Relaxed structures from a DFT study of an O vacancy near the interface of amorphous Al2O3 on amorphous InGa3Zn2O8

They can include metastable forms and reference structures, such as a clean host or a free molecule. Learned potentials proposed many of the starting structures, and made any amorphous part.

A periodic cell (Al52Ga30In10O157Zn20), relaxed in HSE06:
269
Lattice="11 0 0 0 11 0 0 0 25.3497" pbc="T T T"
Ga 8.372 3.935 0.22
O 7.871 9.372 0.215
O 0.277 9.912 0.272
In 2.539 3.899 0.395
Zn 7.543 0.317 0.692
Zn 3.598 0.681 0.658
O 5.623 7.199 0.711
Ga 5.545 5.249 0.942
Ga 9.584 9.089 0.92
Ga 3.43 7.337 0.986
O 3.688 5.471 1.111
O 8.948 5.49 1.14
O 5.793 3.188 1.191
In 10.974 6.196 1.23
O 1.507 7.726 1.177
O 8.98 2.853 1.596
O 0.341 0.998 1.734
O 2.971 2.304 1.66
Zn 10.931 2.886 1.651
O 3.278 10.129 1.739
Zn 1.433 9.709 1.887
O 8.975 10.544 2.14
O 6.28 0.352 2.179
O 0.734 4.488 2.338
O 9.867 7.799 2.317
Ga 6.036 2.094 2.607
O 5.977 5.514 2.783
Zn 8.295 6.398 2.767
O 3.923 7.819 2.75
Ga 10.28 0.393 3.128
O 7.245 7.993 3.111
Zn 8.685 3.634 3.292
Ga 5.605 7.29 3.319
Ga 2.815 2.013 3.443
Ga 3.837 9.879 3.453
In 7.277 10.004 3.463
O 0.361 9.845 3.587
O 4.641 2.531 3.848
Zn 4.76 4.569 3.898
O 0.931 6.734 3.901
O 7.26 2.424 3.951
Ga 10.695 8.088 3.952
O 2.846 0.354 4.133
Ga 1.25 4.819 4.073
O 9.976 1.834 4.286
O 8.673 5.215 4.302
Zn 2.79 7.138 4.292
O 5.408 9.752 4.379
O 1.751 2.953 4.562
O 3.089 5.21 4.654
O 2.946 8.918 5.012
O 8.598 10.659 4.96
O 5.121 7.212 5.145
Zn 1.583 10.332 5.121
Ga 8.277 1.495 5.231
Ga 5.46 2.431 5.558
O 5.873 4.242 5.617
O 9.997 8.012 5.618
O 0.501 4.68 5.811
Zn 10.665 2.902 5.876
Ga 4.605 8.846 5.961
O 6.619 1.143 6.147
In 7.769 4.959 6.193
Zn 4.764 5.853 6.406
O 8.729 2.832 6.519
In 2.412 3.835 6.508
Zn 10.721 6.327 6.549
O 4.019 2.42 6.724
In 9.072 9.543 6.707
O 0.544 10.275 6.695
O 4.519 10.427 6.99
O 7.051 9.141 7.217
O 9.156 5.719 7.439
Ga 6.288 10.792 7.423
O 0.923 2.453 7.456
O 1.289 7.05 7.462
O 3.582 5.073 7.719
O 6.269 5.991 7.652
Zn 1.456 0.573 7.778
O 4.184 8.027 7.774
Ga 0.821 8.735 7.782
O 8.798 0.212 8.115
Ga 4.412 1.89 8.432
In 8.003 2.179 8.507
O 10.078 8.813 8.479
O 6.091 1.151 8.725
Zn 2.83 6.676 8.691
Ga 3.83 9.766 8.659
In 6.127 7.806 8.773
O 3.111 0.718 8.879
Ga 5.414 4.811 8.934
O 2.005 9.508 8.905
O 7.095 3.971 9.053
Ga 0.331 2.701 9.228
Zn 8.773 5.063 9.175
O 9.616 3.191 9.555
O 4.443 3.284 9.619
O 5.458 9.701 9.604
O 0.209 0.834 9.704
Ga 9.543 10.908 9.823
O 1.548 3.925 9.874
Ga 9.436 7.881 9.914
O 4.811 6.259 9.97
O 7.713 7.32 9.987
Zn 1.893 0.02 10.37
O 9.953 6.185 10.4
Zn 6.24 0.243 10.632
O 8.195 0.997 10.595
O 2.017 6.891 10.588
Ga 3.052 3.31 10.808
O 9.703 9.424 11.014
In 0.671 5.389 11.19
O 2.964 9.775 11.331
O 2.378 1.731 11.492
Zn 7.9 6.167 11.645
In 9.082 2.571 11.723
Ga 4.468 6.243 11.786
Ga 2.203 8.234 11.859
O 5.312 1.032 12.12
O 10.872 3.615 12.117
O 3.583 4.571 12.055
O 7.992 4.331 12.209
O 6.129 6.635 12.434
Zn 3.682 0.135 12.511
Ga 1.084 1.538 12.84
O 10.293 1.127 12.866
O 3.532 7.421 12.922
Ga 9.802 8.982 12.856
O 8.647 7.521 13.019
O 0.639 8.308 12.954
O 0.807 5.657 13.295
O 1.982 0.064 13.517
Ga 6.846 7.922 13.526
O 6.917 9.691 13.618
Ga 6.104 1.441 13.795
O 8.007 2.212 13.753
Zn 3.781 3.945 13.822
Al 0.204 4.115 13.844
Al 7.999 4.031 13.931
O 1.473 2.872 14.012
Al 0.745 7.091 14.258
O 9.766 9.986 14.392
O 5.326 2.99 14.478
Ga 9.492 0.953 14.597
O 9.617 4.212 14.628
Al 3.783 7.484 14.752
O 7.413 5.439 14.894
O 4.176 5.669 15.014
O 3.446 9.3 15.034
O 5.783 7.545 15.087
Al 6.763 10.585 15.098
Al 2.075 10.482 15.151
O 2.122 6.902 15.286
O 10.39 7.271 15.333
O 3.118 3.557 15.735
Al 5.811 5.812 15.745
Al 8.821 6.45 15.671
O 10.6 1.999 15.827
Al 1.504 2.581 15.844
O 8.226 0.286 15.925
O 0.775 4.365 15.901
Al 2.475 5.245 15.921
Al 10.006 8.992 15.919
O 2.316 1.004 16.012
O 8.319 8.187 16.024
O 0.733 9.671 16.023
Al 4.736 3.013 16.189
Al 9.935 3.661 16.405
O 5.867 9.786 16.394
Al 6.68 8.215 16.744
Al 4.187 9.377 16.66
O 5.768 4.293 16.771
O 8.162 2.915 16.899
O 9.074 5.234 16.965
O 4.168 7.679 17.043
O 6.798 6.441 17.213
Al 8.085 1.235 17.427
Al 7.416 4.474 17.39
O 4.479 1.917 17.51
O 3 10.225 17.541
O 2.623 5.398 17.655
Al 1.238 9.661 17.745
Al 2.817 1.056 17.843
O 1.643 2.607 17.788
O 10.293 9.15 18.089
O 10.431 3.513 18.218
Al 2.982 7.054 18.181
O 6.677 0.637 18.305
O 1.515 8.018 18.263
Al 1.287 4.385 18.386
O 9.491 0.869 18.457
Al 0.054 1.845 18.543
O 6.988 8.604 18.455
O 1.034 0.243 18.567
O 0.219 5.78 18.621
Al 9.569 5.118 18.987
Al 7.375 6.902 18.95
Al 10.866 7.491 18.975
Al 5.286 1.592 19.121
O 7.653 4.82 19.11
O 9.112 6.925 19.136
Al 9.575 10.295 19.317
Al 6.508 10.106 19.383
O 3.564 0.987 19.567
O 4.85 9.392 19.636
O 3.581 6.842 19.802
O 6.073 2.951 20.087
O 1.995 4.283 20.09
O 6.081 6.486 20.092
O 0.602 1.923 20.249
O 8.091 10.139 20.222
Al 1.104 0.174 20.463
Al 6.264 4.74 20.509
O 5.828 0.509 20.588
Al 5.021 7.879 20.641
O 2.255 9.805 20.587
Al 3.93 10.553 20.632
O 9.911 4.729 20.695
O 0.32 7.54 20.691
O 10.564 10.343 20.747
Al 3.058 5.533 20.837
Al 1.417 3.06 21.254
Al 6.672 1.865 21.446
O 4.483 4.624 21.385
Al 0.165 5.865 21.546
Al 1.858 8.194 21.535
O 6.37 8.638 21.591
O 1.917 6.282 21.942
O 3.706 8.229 21.893
Al 7.731 9.609 21.877
O 8.348 2.373 21.961
O 7.29 4.904 22.027
Al 8.975 4.244 22.147
O 2.798 2.457 22.236
O 1.11 0.429 22.261
O 0.536 4.006 22.408
O 4.036 10.972 22.453
Al 4.239 3.402 22.644
Al 10.736 10.201 22.573
O 9.212 9.079 22.702
O 7.213 0.116 22.841
O 5.729 2.475 22.825
O 9.891 6.06 22.771
Al 2.587 0.831 23.026
O 0.931 8.865 23.034
Al 8.531 1.378 23.445
Al 6.665 5.786 23.439
O 5.099 6.418 23.43
Al 9.338 7.5 23.538
Al 4.3 7.932 23.491
Al 5.485 10.824 23.501
O 10.038 0.498 23.854
O 9.333 3.792 23.938
O 7.669 7.132 24.023
Al 0.097 3.982 24.07
O 5.47 9.167 24.137
O 4.121 3.493 24.403
O 2.968 8.039 24.64
O 2.161 0.563 24.678
Al 5.776 2.603 24.756
O 6.702 4.6 24.825
Al 1.135 8.412 24.776
O 5.182 0.876 24.884
O 7.593 1.922 24.855
O 0.979 5.159 25.018
O 10.351 7.724 24.979
Al 6.658 8.205 25.049
O 0.569 2.604 25.066
Al 0.449 0.763 25.209

A periodic cell (Al52Ga30In10O157Zn20), relaxed in HSE06:
269
Lattice="11 0 0 0 11 0 0 0 25.3497" pbc="T T T"
Ga 8.384 3.939 0.216
O 7.866 9.376 0.215
O 0.284 9.905 0.272
In 2.537 3.891 0.413
Zn 7.533 0.324 0.698
Zn 3.604 0.668 0.66
O 5.606 7.19 0.687
Ga 9.581 9.093 0.918
Ga 5.544 5.241 0.956
Ga 3.448 7.329 0.976
O 3.688 5.462 1.119
O 5.778 3.19 1.193
O 8.958 5.488 1.151
In 10.985 6.192 1.237
O 1.518 7.719 1.177
O 8.991 2.855 1.591
Zn 10.932 2.873 1.648
O 0.342 0.987 1.742
O 2.968 2.283 1.666
O 3.274 10.11 1.733
Zn 1.426 9.697 1.894
O 8.97 10.549 2.132
O 6.264 0.355 2.187
O 0.753 4.47 2.321
O 9.863 7.807 2.312
Ga 6.024 2.102 2.612
O 3.928 7.797 2.749
O 5.973 5.511 2.793
Zn 8.296 6.407 2.761
Ga 10.273 0.386 3.137
O 7.238 7.988 3.09
Zn 8.681 3.665 3.269
Ga 2.805 1.994 3.448
Ga 5.606 7.285 3.353
Ga 3.831 9.853 3.446
In 7.264 9.996 3.448
O 0.356 9.838 3.596
O 4.624 2.536 3.848
O 7.271 2.457 3.915
Zn 4.742 4.58 3.909
O 0.889 6.71 3.87
Ga 10.677 8.084 3.957
O 2.856 0.332 4.137
Ga 1.227 4.793 4.069
Zn 2.749 7.108 4.236
O 9.97 1.823 4.298
O 8.663 5.229 4.303
O 5.4 9.674 4.363
O 1.737 2.932 4.565
O 3.056 5.202 4.642
O 8.588 10.655 4.931
O 2.923 8.871 4.986
Zn 1.591 10.31 5.13
Ga 8.248 1.496 5.193
O 5.141 7.149 5.172
Ga 5.402 2.428 5.567
O 5.838 4.23 5.634
O 9.984 8.008 5.627
O 0.455 4.667 5.794
Zn 10.621 2.893 5.892
Ga 4.566 8.769 5.948
O 6.56 1.096 6.029
In 7.739 4.937 6.178
O 8.665 2.832 6.499
In 2.37 3.822 6.511
Zn 4.72 5.825 6.469
Zn 10.669 6.302 6.557
O 3.979 2.398 6.741
In 9.047 9.544 6.687
O 0.559 10.257 6.707
O 4.46 10.365 6.942
O 7.032 9.134 7.201
Ga 6.226 10.772 7.304
O 9.094 5.712 7.449
O 0.896 2.468 7.462
O 1.204 7.024 7.512
O 3.499 5.051 7.732
O 6.225 5.925 7.723
Zn 1.427 0.592 7.77
O 4.146 7.955 7.756
Ga 0.781 8.724 7.81
O 8.841 0.243 8.024
Ga 4.378 1.863 8.451
In 8.002 2.166 8.496
O 10.034 8.876 8.523
O 6.077 1.114 8.626
Ga 3.789 9.711 8.618
Zn 2.757 6.622 8.724
In 6.095 7.766 8.773
O 3.092 0.662 8.861
O 1.992 9.431 8.943
Ga 5.419 4.764 9.034
O 7.089 3.925 9.155
Zn 8.741 5.057 9.203
Ga 0.342 2.72 9.255
O 9.615 3.189 9.528
O 4.418 3.239 9.648
O 5.402 9.621 9.561
O 0.232 0.836 9.665
Ga 9.588 10.879 9.719
O 1.567 3.939 9.9
O 7.668 7.369 10.029
Ga 9.394 7.919 9.968
O 4.748 6.165 10.067
O 9.901 6.209 10.405
Zn 1.876 10.991 10.362
Zn 6.292 0.129 10.465
O 8.212 0.954 10.497
O 1.912 6.867 10.622
Ga 3.049 3.32 10.883
O 9.758 9.481 11.016
In 0.592 5.379 11.199
O 2.867 9.754 11.388
O 2.363 1.716 11.513
In 9.009 2.526 11.694
Zn 7.886 6.219 11.729
Ga 4.444 6.097 11.904
Ga 2.117 8.207 11.883
O 5.362 0.782 11.956
O 10.885 3.531 12.001
O 3.65 4.402 12.241
O 8.168 4.379 12.215
Zn 3.648 0.139 12.492
O 6.088 6.696 12.489
Ga 1.056 1.562 12.847
O 10.258 1.145 12.895
O 3.465 7.392 12.891
O 8.52 7.788 12.927
Ga 9.796 9.125 12.876
O 0.553 8.321 13.041
O 0.495 5.651 13.38
O 1.95 0.099 13.538
Ga 6.748 8.092 13.49
Ga 6.001 1.352 13.619
O 7.865 2.053 13.646
Al 10.977 4.025 13.706
O 6.767 9.909 13.769
Zn 4.28 3.314 13.908
Al 7.801 4.04 13.919
O 1.259 2.881 14.097
O 6.018 4.116 14.056
Al 0.534 7.095 14.35
O 9.64 10.079 14.475
Ga 9.415 1.091 14.617
O 9.509 3.854 14.634
Al 3.686 7.483 14.678
O 7.661 5.672 14.883
O 4.038 5.739 14.955
O 5.742 7.495 15.048
Al 5.828 5.568 15.081
O 3.382 9.27 15.073
Al 2.062 10.527 15.155
O 1.994 6.921 15.287
Al 7.29 10.049 15.415
O 10.226 7.39 15.495
O 3.184 3.517 15.616
Al 2.432 5.221 15.691
Al 1.473 2.557 15.867
O 8.142 0.466 15.966
O 10.586 1.937 16.004
Al 8.627 6.662 16.004
Al 10.025 9.118 16.02
O 0.743 9.726 16.042
O 2.352 1.013 16.055
O 8.155 8.573 16.06
O 0.839 4.357 16.163
Al 9.857 3.615 16.441
O 5.853 9.789 16.417
Al 4.179 9.465 16.639
O 5.723 4.582 16.725
Al 6.287 8.072 16.892
O 8.071 2.995 16.969
Al 4.198 3.823 17.036
O 9.153 5.223 16.997
O 7.159 6.546 17.238
O 4.374 7.783 17.188
Al 7.389 4.62 17.371
Al 7.967 1.328 17.502
O 2.934 5.228 17.525
O 3.035 10.272 17.596
O 4.336 2.318 17.85
O 1.644 2.577 17.806
Al 1.296 9.665 17.757
Al 2.804 1.103 17.915
Al 3.098 7.008 18.142
O 10.331 9.159 18.079
Al 1.233 4.343 18.218
O 1.613 7.981 18.169
O 6.544 0.68 18.327
O 10.415 3.497 18.253
O 9.41 0.869 18.482
Al 0.003 1.817 18.52
O 6.899 8.606 18.522
O 1.005 0.229 18.575
O 0.305 5.789 18.557
Al 9.608 5.118 18.943
Al 10.95 7.482 18.936
Al 7.467 6.966 19.021
O 7.664 4.868 19.122
O 9.204 6.955 19.125
Al 5.24 1.646 19.261
Al 9.56 10.295 19.326
Al 6.462 10.143 19.415
O 3.532 0.937 19.647
O 4.831 9.405 19.708
O 3.614 6.789 19.774
O 1.999 4.277 20.004
O 6.12 6.507 20.108
O 0.579 1.912 20.236
O 6.118 2.983 20.151
O 8.07 10.13 20.22
Al 1.082 0.174 20.468
Al 6.321 4.765 20.528
O 2.202 9.766 20.58
O 5.851 0.544 20.654
O 9.931 4.763 20.666
O 0.366 7.538 20.651
Al 5.053 7.878 20.664
Al 3.864 10.497 20.689
Al 3.052 5.5 20.809
O 10.542 10.344 20.758
Al 1.411 3.076 21.198
O 4.485 4.622 21.378
Al 6.708 1.889 21.495
Al 0.174 5.874 21.521
Al 1.858 8.179 21.543
O 6.378 8.635 21.64
O 1.926 6.26 21.923
O 3.704 8.226 21.884
Al 7.735 9.622 21.891
O 8.384 2.383 21.99
O 7.329 4.919 22.045
Al 9.023 4.268 22.148
O 2.787 2.477 22.218
O 1.115 0.415 22.26
O 0.516 3.994 22.381
O 4.014 10.965 22.477
Al 4.236 3.414 22.648
Al 10.739 10.196 22.583
O 9.907 6.079 22.748
O 9.216 9.08 22.708
O 7.229 0.124 22.867
O 5.735 2.495 22.851
Al 2.578 0.86 23.031
O 0.926 8.845 23.034
O 5.113 6.42 23.399
Al 8.551 1.38 23.468
Al 6.678 5.785 23.453
Al 9.344 7.5 23.543
Al 4.307 7.928 23.487
Al 5.486 10.826 23.505
O 10.052 0.492 23.867
O 9.355 3.821 23.946
O 7.68 7.13 24.04
Al 0.121 3.976 24.061
O 5.463 9.17 24.144
O 4.107 3.488 24.407
O 2.969 8.022 24.629
O 2.164 0.567 24.681
Al 5.774 2.61 24.763
O 6.705 4.601 24.835
Al 1.138 8.4 24.78
O 5.192 0.876 24.891
O 7.603 1.934 24.866
O 0.99 5.159 25.01
O 10.355 7.718 24.983
O 0.577 2.598 25.064
Al 6.656 8.206 25.05
Al 0.456 0.757 25.219
